Relaxed surfaces of Y2Zr5Ir3 (Cmc21)

Miller indices refer to the conventional cell with roughly a = 4.6 Å, b = 27.5 Å, c = 7.0 Å. A slab's termination, or an adsorbate's site, needn't be the most stable one. Unless it was free, the lattice is the bulk crystal's, which may come from another functional.

A (010) slab with F added as an adsorbate (1 F, 12 Ir, 8 Y and 20 Zr atoms), relaxed in r2SCAN with the first 20 atoms held:
41
Lattice="4.5656 6.993 0 -4.5656 6.993 0 0 0 27.7829" pbc="T T F"
Y 0 3.722 6.418
Y 0 10.715 6.418
Zr -2.283 7.999 7.24
Zr 2.283 7.999 7.24
Ir -2.283 5.356 7.358
Ir 2.283 5.356 7.358
Zr 0 6.078 8.53
Zr 0 13.071 8.53
Ir 0 1.798 8.552
Ir 0 8.791 8.552
Zr -2.283 3.519 9.227
Zr 2.283 3.519 9.227
Y -2.283 6.969 10.549
Y 2.283 6.969 10.549
Zr 0 1.97 11.369
Zr 0 8.963 11.369
Zr 0 4.912 11.519
Zr 0 11.905 11.519
Ir -2.283 10.412 12.036
Ir 2.283 10.412 12.036
Ir -0.001 6.918 13.245
Ir 0.003 13.909 13.244
Zr -2.288 8.391 13.757
Zr 2.285 8.415 13.752
Zr -2.285 5.449 13.914
Zr 2.285 5.477 13.923
Y 0.029 3.464 14.736
Y -0.033 10.457 14.734
Zr 0.003 6.969 16.042
Zr 0.009 0.023 16.061
Ir -2.256 5.264 16.696
Zr 2.316 9.57 16.701
Ir 2.24 5.265 16.767
Zr -2.314 9.55 16.802
Ir 0.018 8.87 17.838
Ir -0.009 1.813 17.966
Zr 0.003 11.483 18.007
Zr -0.067 4.457 18.161
Y 2.275 7.237 18.837
Y -2.121 7.086 18.926
F -0.694 5.568 19.852

A (010) slab with F added as an adsorbate (1 F, 12 Ir, 8 Y and 20 Zr atoms), relaxed in r2SCAN with the first 20 atoms held:
41
Lattice="4.5656 6.993 0 -4.5656 6.993 0 0 0 27.7829" pbc="T T F"
Y 0 3.722 6.418
Y 0 10.715 6.418
Zr -2.283 7.999 7.24
Zr 2.283 7.999 7.24
Ir -2.283 5.356 7.358
Ir 2.283 5.356 7.358
Zr 0 6.078 8.53
Zr 0 13.071 8.53
Ir 0 1.798 8.552
Ir 0 8.791 8.552
Zr -2.283 3.519 9.227
Zr 2.283 3.519 9.227
Y -2.283 6.969 10.549
Y 2.283 6.969 10.549
Zr 0 1.97 11.369
Zr 0 8.963 11.369
Zr 0 4.912 11.519
Zr 0 11.905 11.519
Ir -2.283 10.412 12.036
Ir 2.283 10.412 12.036
Ir 0 6.919 13.243
Ir 0 13.908 13.245
Zr -2.288 8.404 13.753
Zr 2.288 8.404 13.753
Zr -2.287 5.464 13.922
Zr 2.287 5.464 13.922
Y 0 3.46 14.728
Y 0 10.462 14.74
Zr 0 6.977 16.018
Zr 0 0.037 16.077
Ir -2.211 5.27 16.749
Ir 2.211 5.27 16.749
Zr -2.336 9.559 16.761
Zr 2.336 9.559 16.761
Ir 0 8.922 17.795
Ir 0 1.775 18.01
Zr 0 11.524 18.009
Zr 0 4.438 18.138
Y -2.054 7.153 18.902
Y 2.054 7.153 18.902
F 0 5.888 19.724

A (010) slab (6 Ir, 4 Y and 10 Zr atoms), relaxed in RPBE:
20
Lattice="4.6099 0 0 0 7.0673 0 0 0 27.8549" pbc="T T F"
Y 0 3.723 7.673
Zr 2.305 1.027 8.52
Ir 2.305 5.4 8.581
Ir 0 1.802 9.828
Zr 0 6.129 9.78
Zr 2.305 3.582 10.506
Y 2.305 7.052 11.818
Zr 0 2.006 12.668
Zr 0 4.972 12.78
Ir 2.305 3.462 13.336
Ir 0 6.995 14.519
Zr 2.305 1.438 15.075
Zr 2.305 5.539 15.186
Y 0 3.518 16.037
Zr 0 0.048 17.349
Ir 2.305 5.335 18.027
Zr 2.305 2.595 18.075
Ir 0 1.867 19.274
Zr 0 4.56 19.335
Y 2.305 0.189 20.182

A (010) slab with H added as an adsorbate (1 H, 12 Ir, 8 Y and 20 Zr atoms), relaxed in RPBE with the first 28 atoms held:
41
Lattice="4.6099 7.0673 0 -4.6099 7.0673 0 0 0 27.8549" pbc="T T F"
Y 0 3.723 6.423
Y 0 10.79 6.423
Ir -2.305 5.4 7.331
Ir 2.305 5.4 7.331
Zr -2.305 8.094 7.27
Zr 2.305 8.094 7.27
Zr 0 6.129 8.53
Zr 0 13.196 8.53
Ir 0 1.802 8.578
Ir 0 8.869 8.578
Zr -2.305 3.582 9.256
Zr 2.305 3.582 9.256
Y -2.305 7.052 10.568
Y 2.305 7.052 10.568
Zr 0 2.006 11.418
Zr 0 9.073 11.418
Zr 0 4.972 11.53
Zr 0 12.039 11.53
Ir -2.305 10.529 12.086
Ir 2.305 10.529 12.086
Ir 0 6.995 13.269
Ir 0 14.063 13.269
Zr -2.305 8.506 13.825
Zr 2.305 8.506 13.825
Zr -2.305 5.539 13.936
Zr 2.305 5.539 13.936
Y 0 3.518 14.787
Y 0 10.586 14.787
Zr 0 0.017 16.069
Zr 0.002 7.129 16.11
Ir -2.359 5.295 16.776
Ir 2.349 5.297 16.779
Zr -2.275 9.633 16.843
Zr 2.274 9.634 16.838
Ir -0.002 1.886 17.955
Zr -0.003 4.571 18.054
Ir 0.003 8.863 18.083
Zr 0.004 11.591 18.163
Y -2.515 7.161 18.964
Y 2.499 7.168 18.954
H 0.042 12.924 19.762

A (010) slab with H added as an adsorbate (1 H, 12 Ir, 8 Y and 20 Zr atoms), relaxed in RPBE with the first 28 atoms held:
41
Lattice="4.6099 7.0673 0 -4.6099 7.0673 0 0 0 27.8549" pbc="T T F"
Y 0 3.723 6.423
Y 0 10.79 6.423
Ir -2.305 5.4 7.331
Ir 2.305 5.4 7.331
Zr -2.305 8.094 7.27
Zr 2.305 8.094 7.27
Zr 0 6.129 8.53
Zr 0 13.196 8.53
Ir 0 1.802 8.578
Ir 0 8.869 8.578
Zr -2.305 3.582 9.256
Zr 2.305 3.582 9.256
Y -2.305 7.052 10.568
Y 2.305 7.052 10.568
Zr 0 2.006 11.418
Zr 0 9.073 11.418
Zr 0 4.972 11.53
Zr 0 12.039 11.53
Ir -2.305 10.529 12.086
Ir 2.305 10.529 12.086
Ir 0 6.995 13.269
Ir 0 14.063 13.269
Zr -2.305 8.506 13.825
Zr 2.305 8.506 13.825
Zr -2.305 5.539 13.936
Zr 2.305 5.539 13.936
Y 0 3.518 14.787
Y 0 10.586 14.787
Zr 0 0.085 16.083
Zr 0 7.138 16.093
Ir -2.332 5.364 16.777
Ir 2.332 5.365 16.777
Zr -2.305 9.685 16.816
Zr 2.304 9.685 16.817
Ir 0 8.936 18.024
Ir 0 1.927 18.105
Zr 0 4.582 18.057
Zr 0 11.626 18.082
Y -2.286 7.278 18.929
Y 2.286 7.278 18.93
H 0.005 1.238 19.662

A (010) slab with OH added as an adsorbate (1 H, 12 Ir, 1 O, 8 Y and 20 Zr atoms), relaxed in RPBE with the first 28 atoms held:
42
Lattice="4.6099 7.0673 0 -4.6099 7.0673 0 0 0 27.8549" pbc="T T F"
Y 0 3.723 6.423
Y 0 10.79 6.423
Ir -2.305 5.4 7.331
Ir 2.305 5.4 7.331
Zr -2.305 8.094 7.27
Zr 2.305 8.094 7.27
Zr 0 6.129 8.53
Zr 0 13.196 8.53
Ir 0 1.802 8.578
Ir 0 8.869 8.578
Zr -2.305 3.582 9.256
Zr 2.305 3.582 9.256
Y -2.305 7.052 10.568
Y 2.305 7.052 10.568
Zr 0 2.006 11.418
Zr 0 9.073 11.418
Zr 0 4.972 11.53
Zr 0 12.039 11.53
Ir -2.305 10.529 12.086
Ir 2.305 10.529 12.086
Ir 0 6.995 13.269
Ir 0 14.063 13.269
Zr -2.305 8.506 13.825
Zr 2.305 8.506 13.825
Zr -2.305 5.539 13.936
Zr 2.305 5.539 13.936
Y 0 3.518 14.787
Y 0 10.586 14.787
Zr -0.006 7.127 16.1
Zr 4.604 7.068 16.091
Ir -2.334 5.31 16.738
Ir 2.341 5.312 16.799
Zr 2.279 9.655 16.793
Zr -2.281 9.649 16.858
Ir -0.015 1.891 17.947
Zr -0.003 4.567 18.047
Ir 0.008 8.903 18.063
Zr 0.066 11.58 18.214
Y 2.315 7.258 18.906
Y -2.467 7.139 18.989
O 0.688 12.648 20.017
H 0.915 12.104 20.79

A (010) slab with OH added as an adsorbate (1 H, 12 Ir, 1 O, 8 Y and 20 Zr atoms), relaxed in RPBE with the first 28 atoms held:
42
Lattice="4.6099 7.0673 0 -4.6099 7.0673 0 0 0 27.8549" pbc="T T F"
Y 0 3.723 6.423
Y 0 10.79 6.423
Ir -2.305 5.4 7.331
Ir 2.305 5.4 7.331
Zr -2.305 8.094 7.27
Zr 2.305 8.094 7.27
Zr 0 6.129 8.53
Zr 0 13.196 8.53
Ir 0 1.802 8.578
Ir 0 8.869 8.578
Zr -2.305 3.582 9.256
Zr 2.305 3.582 9.256
Y -2.305 7.052 10.568
Y 2.305 7.052 10.568
Zr 0 2.006 11.418
Zr 0 9.073 11.418
Zr 0 4.972 11.53
Zr 0 12.039 11.53
Ir -2.305 10.529 12.086
Ir 2.305 10.529 12.086
Ir 0 6.995 13.269
Ir 0 14.063 13.269
Zr -2.305 8.506 13.825
Zr 2.305 8.506 13.825
Zr -2.305 5.539 13.936
Zr 2.305 5.539 13.936
Y 0 3.518 14.787
Y 0 10.586 14.787
Zr 0 0.078 16.109
Zr -0.001 7.076 16.071
Ir -2.232 5.315 16.786
Ir 2.231 5.315 16.784
Zr 2.345 9.65 16.834
Zr -2.346 9.651 16.832
Ir -0.001 9.01 17.912
Zr -0.001 11.684 18.042
Ir 0 1.805 18.097
Zr 0.001 4.492 18.188
Y -2.083 7.197 18.967
Y 2.077 7.192 18.97
O 0.019 5.876 19.919
H 0.022 5.482 20.811
